Relaxed structures: Au

In pure Au, one Au atom in 32 was replaced by Zr or Nb. All runs used one cell of 32 atoms, in which the atoms and the lattice relaxed.

Au (Im-3m), relaxed in r2SCAN+D3(BJ)-ATM:
{"group": "Im-3m", "cell": {"a": 3.269}, "sites": [["Au", "2a", 0, 0, 0]]}

Zr substituting for Au in Au (Im-3m), 1 in 32, relaxed in r2SCAN:
{"group": "Fm-3m", "cell": {"a": 13.143}, "sites": [["Au", "4b", 0, 0, 0.5], ["Au", "8c", 0.25, 0.25, 0.25], ["Au", "24d", 0, 0.25, 0.25], ["Au", "24e", 0, 0, 0.2454], ["Au", "32f", 0.1238, 0.1238, 0.3762], ["Au", "32f", 0.126, 0.126, 0.126], ["Zr", "4a", 0, 0, 0]]}

Zr substituting for Au in Au (Im-3m), 1 in 32, relaxed in PBEsol:
{"group": "Fm-3m", "cell": {"a": 13.005}, "sites": [["Au", "4b", 0, 0, 0.5], ["Au", "8c", 0.25, 0.25, 0.25], ["Au", "24d", 0, 0.25, 0.25], ["Au", "24e", 0, 0, 0.2461], ["Au", "32f", 0.124, 0.124, 0.376], ["Au", "32f", 0.1262, 0.1262, 0.1262], ["Zr", "4a", 0, 0, 0]]}

Zr substituting for Au in Au (Im-3m), 1 in 32, relaxed in r2SCAN+D3(BJ)-ATM:
{"group": "Fm-3m", "cell": {"a": 13.103}, "sites": [["Au", "4b", 0, 0, 0.5], ["Au", "8c", 0.25, 0.25, 0.25], ["Au", "24d", 0, 0.25, 0.25], ["Au", "24e", 0, 0, 0.2456], ["Au", "32f", 0.1238, 0.1238, 0.3762], ["Au", "32f", 0.1261, 0.1261, 0.1261], ["Zr", "4a", 0, 0, 0]]}

Nb substituting for Au in Au (Im-3m), 1 in 32, relaxed in r2SCAN:
{"group": "Fm-3m", "cell": {"a": 13.11}, "sites": [["Au", "4b", 0, 0, 0.5], ["Au", "8c", 0.25, 0.25, 0.25], ["Au", "24d", 0, 0.25, 0.25], ["Au", "24e", 0, 0, 0.2461], ["Au", "32f", 0.124, 0.124, 0.376], ["Au", "32f", 0.1247, 0.1247, 0.1247], ["Nb", "4a", 0, 0, 0]]}

Nb substituting for Au in Au (Im-3m), 1 in 32, relaxed in PBEsol:
{"group": "Fm-3m", "cell": {"a": 12.975}, "sites": [["Au", "4b", 0, 0, 0.5], ["Au", "8c", 0.25, 0.25, 0.25], ["Au", "24d", 0, 0.25, 0.25], ["Au", "24e", 0, 0, 0.2461], ["Au", "32f", 0.1241, 0.1241, 0.3759], ["Au", "32f", 0.1251, 0.1251, 0.1251], ["Nb", "4a", 0, 0, 0]]}

Nb substituting for Au in Au (Im-3m), 1 in 32, relaxed in r2SCAN+D3(BJ)-ATM:
{"group": "Fm-3m", "cell": {"a": 13.072}, "sites": [["Au", "4b", 0, 0, 0.5], ["Au", "8c", 0.25, 0.25, 0.25], ["Au", "24d", 0, 0.25, 0.25], ["Au", "24e", 0, 0, 0.2461], ["Au", "32f", 0.124, 0.124, 0.376], ["Au", "32f", 0.1248, 0.1248, 0.1248], ["Nb", "4a", 0, 0, 0]]}
